Relaxed structures: I4/mmm In(110) on I4/mmm TiAl3(101)

8 cells of In(110) on 5 of TiAl3(101), with [1-10] along [10-1]; the film is strained by +1.0% and +0.1% in the plane and −0.9% along its normal. The learned potential PET-MAD placed the film on the substrate, for up to three pairs of terminations. DFT then relaxed up to 6 Å on each side of the interface, with the rest of the substrate held and the rest of the film rigid, and the same atoms of each slab alone.

The interface (Al60In40Ti20), relaxed in r2SCAN+rVV10:
120
Lattice="0 9.3611 0 -9.5391 4.6806 0 0 0 38.4" pbc="T T F"
Al -5.727 3.541 7.283
Al -1.911 3.541 7.283
Al -7.635 8.221 7.283
Al -3.819 8.221 7.283
Al -0.004 8.221 7.283
Al -0.003 1.861 8.026
Al -5.726 6.541 8.026
Al -1.911 6.541 8.026
Al -7.634 11.222 8.026
Al -3.818 11.222 8.026
Ti -7.633 4.689 8.862
Ti -3.818 4.689 8.862
Ti -0.002 4.689 8.862
Ti -5.726 9.369 8.862
Ti -1.91 9.369 8.862
Al -1.91 2.728 9.792
Al -7.634 7.408 9.792
Al -3.818 7.408 9.792
Al -0.003 7.408 9.792
Al -5.726 12.089 9.792
Al -0.002 0.776 10.632
Al -5.725 5.457 10.632
Al -1.909 5.456 10.632
Al -7.633 10.137 10.632
Al -3.817 10.137 10.632
Al -3.818 3.524 11.494
Al -0.003 3.524 11.494
Al -5.726 8.204 11.494
Al -1.91 8.204 11.494
Al -7.634 12.885 11.494
Ti -1.908 1.57 12.357
Ti -7.631 6.251 12.357
Ti -3.816 6.251 12.357
Ti 0 6.251 12.357
Ti -5.724 10.931 12.357
Al -5.724 4.299 13.229
Al -1.908 4.299 13.229
Al -7.631 8.98 13.229
Al -3.816 8.98 13.229
Al 0 8.98 13.229
Al -3.816 2.348 14.1
Al 0 2.348 14.1
Al -5.724 7.028 14.1
Al -1.908 7.028 14.1
Al -7.631 11.709 14.1
Al -7.636 5.079 14.962
Al -3.818 5.085 14.951
Al -9.537 9.762 14.962
Al -5.728 9.757 14.976
Al -1.908 9.759 14.974
Ti -5.729 3.131 15.839
Ti -1.899 3.134 15.837
Ti -7.623 7.812 15.842
Ti -3.811 7.82 15.844
Ti -0.002 7.815 15.839
Al -9.52 5.862 16.718
Al -5.719 5.871 16.7
Al -1.901 5.871 16.695
Al -7.636 10.543 16.719
Al -3.811 10.535 16.719
Al -3.813 3.925 17.518
Al -7.644 3.938 17.573
Al -9.514 8.616 17.569
Al -5.719 8.617 17.61
Al -1.901 8.621 17.605
Al -1.898 1.948 18.429
Al -3.81 6.624 18.439
Al -5.729 11.305 18.435
Al -7.609 6.616 18.465
Al -0.013 6.622 18.453
Ti -5.681 4.651 19.268
Ti -1.94 4.651 19.252
Ti -9.519 4.673 19.415
Ti -7.637 9.352 19.41
Ti -3.81 9.359 19.422
Al -3.808 2.746 20.035
Al -9.516 7.434 20.063
Al -5.693 7.404 20.124
Al -1.915 7.423 20.12
Al -7.656 12.118 20.063
In -1.854 1.214 21.401
In -3.787 5.243 21.423
In -5.788 10.588 21.418
In -0.38 5.318 21.47
In -7.111 5.218 21.608
In -7.646 8.137 22.172
In -9.51 12.871 22.222
In -3.821 8.221 22.262
In -1.415 3.458 23.736
In -6.333 3.342 23.897
In -3.81 10.889 23.949
In -8.675 5.932 24.203
In -8.647 10.539 24.214
In -3.853 5.67 24.309
In -1.721 8.3 24.475
In -5.975 8.413 24.468
In -1.472 1.321 26.578
In -3.856 3.662 26.578
In -6.241 6.002 26.578
In -1.472 6.002 26.578
In -8.626 8.342 26.578
In -3.856 8.342 26.578
In -6.241 10.683 26.578
In -8.626 13.023 26.578
In -6.24 3.656 28.892
In -1.471 3.656 28.892
In -8.625 5.997 28.892
In -3.855 5.997 28.892
In -6.24 8.337 28.892
In -1.471 8.337 28.892
In -8.625 10.677 28.892
In -3.855 10.677 28.892
In -1.47 1.32 31.207
In -3.855 3.66 31.207
In -6.24 6.001 31.207
In -1.47 6.001 31.207
In -8.625 8.341 31.207
In -3.855 8.341 31.207
In -6.24 10.681 31.207
In -8.625 13.022 31.207

The strained slab of I4/mmm In(110) alone (In40), relaxed in r2SCAN+rVV10:
40
Lattice="0 9.3611 0 -9.5391 4.6806 0 0 0 22.4" pbc="T T F"
In -1.474 1.264 6.421
In -3.858 3.604 6.421
In -6.243 5.944 6.421
In -1.474 5.944 6.421
In -8.628 8.285 6.421
In -3.858 8.285 6.421
In -6.243 10.625 6.421
In -8.628 12.965 6.421
In -6.243 3.605 8.768
In -1.474 3.605 8.768
In -8.628 5.945 8.768
In -3.859 5.945 8.768
In -6.243 8.285 8.768
In -1.474 8.285 8.768
In -8.628 10.626 8.768
In -3.859 10.626 8.768
In -1.474 1.261 11.203
In -3.859 3.601 11.203
In -6.244 5.941 11.203
In -1.474 5.941 11.203
In -8.629 8.281 11.203
In -3.859 8.281 11.203
In -6.244 10.622 11.203
In -8.629 12.962 11.203
In -6.243 3.595 13.517
In -1.473 3.595 13.517
In -8.628 5.936 13.517
In -3.858 5.936 13.517
In -6.243 8.276 13.517
In -1.473 8.276 13.517
In -8.628 10.616 13.517
In -3.858 10.616 13.517
In -1.473 1.259 15.832
In -3.858 3.599 15.832
In -6.243 5.94 15.832
In -1.473 5.94 15.832
In -8.627 8.28 15.832
In -3.858 8.28 15.832
In -6.243 10.62 15.832
In -8.627 12.961 15.832

The interface (Al60In40Ti20), relaxed in r2SCAN+rVV10:
120
Lattice="0 9.3611 0 -9.5391 4.6806 0 0 0 38.4" pbc="T T F"
Al -0.001 0.334 7.143
Al -5.724 5.015 7.143
Al -1.909 5.015 7.143
Al -7.632 9.695 7.143
Al -3.817 9.695 7.143
Ti -3.817 3.157 7.933
Ti -0.002 3.157 7.933
Ti -5.725 7.838 7.933
Ti -1.91 7.838 7.933
Ti -7.633 12.518 7.933
Al -1.907 1.221 8.754
Al -7.631 5.902 8.754
Al -3.815 5.902 8.754
Al 0 5.902 8.754
Al -5.723 10.582 8.754
Al -5.724 3.915 9.689
Al -1.908 3.916 9.689
Al -7.631 8.596 9.689
Al -3.816 8.596 9.689
Al 0 8.596 9.689
Al -3.818 1.968 10.527
Al -0.003 1.968 10.527
Al -5.726 6.649 10.527
Al -1.91 6.649 10.527
Al -7.634 11.329 10.527
Ti -7.631 4.698 11.407
Ti -3.816 4.698 11.407
Ti 0 4.698 11.407
Ti -5.724 9.378 11.407
Ti -1.908 9.378 11.407
Al -1.908 2.744 12.265
Al -7.631 7.424 12.265
Al -3.816 7.424 12.265
Al 0 7.424 12.265
Al -5.724 12.105 12.265
Al 0 0.792 13.136
Al -5.724 5.473 13.136
Al -1.908 5.473 13.136
Al -7.631 10.153 13.136
Al -3.816 10.153 13.136
Al -3.816 3.521 14.007
Al 0 3.522 14.007
Al -5.724 8.202 14.007
Al -1.908 8.202 14.007
Al -7.631 12.883 14.007
Ti -1.908 1.579 14.875
Ti -7.63 6.261 14.876
Ti -3.816 6.258 14.876
Ti -0.001 6.256 14.877
Ti -5.724 10.937 14.875
Al -5.723 4.308 15.753
Al -1.907 4.304 15.758
Al -7.629 8.984 15.755
Al -3.811 8.989 15.752
Al -9.537 13.677 15.755
Al -3.818 2.37 16.62
Al -0.002 2.371 16.622
Al -5.719 7.052 16.622
Al -1.904 7.055 16.613
Al -7.633 11.735 16.609
Al -7.626 5.087 17.482
Al -3.821 5.078 17.477
Al -0.003 5.07 17.475
Al -5.721 9.758 17.479
Al -1.913 9.767 17.484
Ti -5.744 3.125 18.369
Ti -1.915 3.125 18.404
Ti -7.624 7.803 18.403
Ti -3.793 7.806 18.381
Ti -9.534 12.488 18.376
Al -1.886 5.856 19.147
Al -7.647 10.533 19.142
Al -9.537 5.902 19.185
Al -5.697 5.894 19.19
Al -3.834 10.569 19.186
Al -7.643 4.137 20.097
Al -3.83 4.075 20.073
Al -0.002 4.088 20.109
Al -5.708 8.749 20.087
Al -1.881 8.813 20.104
In -5.961 11.427 21.244
In -1.994 2.17 21.3
In -3.576 6.76 21.259
In -7.584 6.87 21.281
In -9.518 11.29 21.294
In -0.017 0.036 22.351
In -5.459 4.792 22.363
In -4.172 9.443 22.45
In -1.757 6.27 23.769
In -7.712 10.868 23.75
In -1.564 3.347 23.97
In -8.097 7.96 23.975
In -4.694 2.597 24.404
In -4.886 7.15 24.438
In -7.5 4.706 24.553
In -2.093 9.489 24.565
In -0.021 0.106 26.744
In -2.406 2.446 26.744
In -4.791 4.787 26.744
In -0.021 4.787 26.744
In -7.176 7.127 26.744
In -2.406 7.127 26.744
In -4.791 9.467 26.744
In -7.176 11.807 26.744
In -4.79 2.441 29.058
In -0.02 2.441 29.058
In -7.175 4.781 29.058
In -2.405 4.781 29.058
In -4.79 7.122 29.058
In -0.02 7.121 29.058
In -7.175 9.462 29.058
In -2.405 9.462 29.058
In -0.02 0.105 31.373
In -2.405 2.445 31.373
In -4.79 4.785 31.373
In -0.02 4.785 31.373
In -7.175 7.126 31.373
In -2.405 7.126 31.373
In -4.79 9.466 31.373
In -7.175 11.806 31.373
